Relaxed structures: In0.625Al0.125Ga0.25Sb/InSb on InSb(001)

Each layer is strained to the substrate's lattice, and an alloy is one quasirandom cell.

Bulk In0.625Al0.125Ga0.25Sb, strained in its (001) plane (2 Al, 4 Ga, 10 In and 16 Sb atoms), relaxed in r2SCAN+rVV10:
32
Lattice="9.2306 0 0 0 9.2306 0 0 0 12.4375" pbc="T T T"
Al 4.644 0.004 0.835
In 9.193 0.003 0.823
Ga 4.642 4.612 0.83
Ga 9.195 4.611 0.814
Sb 2.3 4.614 2.18
Sb 2.398 0 2.284
Sb 6.92 4.609 2.328
Sb 6.823 0.012 2.432
In 2.336 2.344 3.844
Ga 6.889 2.345 3.843
In 2.338 6.887 3.843
Al 6.893 6.895 3.843
Sb 9.135 2.309 5.313
Sb 9.145 6.922 5.317
Sb 4.707 2.408 5.416
Sb 4.702 6.82 5.419
In 9.199 0.001 6.949
Ga 4.655 4.613 6.941
In 9.207 4.614 6.944
In 4.646 0 6.952
Sb 2.419 4.612 8.436
Sb 6.824 4.615 8.49
Sb 2.307 0 8.552
Sb 6.924 9.229 8.608
In 2.346 2.347 10.144
In 2.347 6.881 10.146
In 6.888 2.347 10.159
In 6.889 6.882 10.16
Sb 9.225 2.413 11.734
Sb 9.224 6.816 11.738
Sb 4.625 2.317 11.839
Sb 4.628 6.914 11.844

A superlattice of the two layers (4 Al, 7 Ga, 37 In and 48 Sb atoms), relaxed in r2SCAN:
96
Lattice="9.2306 0 0 0 9.2306 0 0 0 38.2373" pbc="T T T"
Al 4.652 0.005 0.746
Ga 4.647 4.613 0.735
Ga 9.184 4.613 0.734
In 9.185 0.003 0.775
Sb 2.302 4.616 2.097
Sb 2.409 0.002 2.212
Sb 6.913 4.612 2.261
Sb 6.813 0.013 2.375
In 2.338 2.346 3.779
Ga 6.883 2.348 3.79
In 2.342 6.887 3.778
Al 6.888 6.897 3.789
Sb 9.136 2.31 5.261
Sb 9.146 6.923 5.263
Sb 4.702 2.409 5.37
Sb 4.7 6.821 5.372
In 4.645 0 6.918
In 9.199 0.002 6.909
Ga 4.656 4.615 6.901
In 9.208 4.616 6.902
Sb 2.42 4.614 8.403
Sb 2.306 0.001 8.525
Sb 6.824 4.616 8.457
Sb 6.924 9.229 8.579
In 2.35 2.351 10.121
In 6.886 2.351 10.138
In 2.351 6.878 10.123
In 6.887 6.879 10.14
Sb 9.227 2.421 11.713
Sb 9.226 6.807 11.717
Sb 4.624 2.318 11.832
Sb 4.627 6.913 11.836
In 9.198 0.002 13.223
Al 4.645 0.003 13.272
Ga 4.637 4.612 13.278
Ga 9.197 4.611 13.252
Sb 2.297 4.614 14.642
Sb 2.384 0 14.707
Sb 6.848 0.008 14.847
Sb 6.922 4.609 14.781
In 2.319 2.328 16.296
Ga 6.91 2.326 16.282
In 2.32 6.902 16.294
Al 6.91 6.91 16.286
Sb 4.714 2.324 17.831
Sb 9.131 2.309 17.801
Sb 4.708 6.904 17.835
Sb 9.139 6.92 17.804
In 9.194 0 19.445
In 9.194 4.613 19.449
In 4.652 0 19.452
In 4.652 4.613 19.492
Sb 2.306 0.002 21.048
Sb 2.297 4.612 21.063
Sb 6.935 4.615 21.145
Sb 6.925 9.229 21.129
In 2.304 2.303 22.712
In 2.304 6.926 22.708
In 6.927 2.303 22.761
In 6.926 6.926 22.762
Sb 0.013 2.304 24.378
Sb 4.602 2.306 24.371
Sb 0.014 6.925 24.377
Sb 4.601 6.923 24.37
In 0.007 -0.001 26.016
In 4.608 -0.001 26.013
In 0.007 4.615 26.014
In 4.608 4.615 26.012
Sb 6.923 -0.001 27.646
Sb 6.922 4.615 27.648
Sb 2.307 -0.001 27.657
Sb 2.308 4.615 27.659
In 2.306 2.305 29.294
In 6.924 2.305 29.292
In 2.306 6.925 29.294
In 6.924 6.925 29.292
Sb 0.002 2.305 30.937
Sb 4.613 2.299 30.929
Sb 0.002 6.925 30.937
Sb 4.613 6.931 30.928
In 0.005 -0.001 32.587
In 4.609 -0.001 32.584
In 0.005 4.616 32.575
In 4.609 4.615 32.55
Sb 6.922 0 34.218
Sb 2.322 4.617 34.211
Sb 6.908 4.616 34.182
Sb 2.308 9.23 34.247
In 6.904 2.326 35.834
In 6.904 6.905 35.836
In 2.326 2.326 35.875
In 2.326 6.905 35.881
Sb 4.637 2.314 37.534
Sb 9.208 2.398 37.468
Sb 9.206 6.834 37.473
Sb 4.64 6.92 37.539
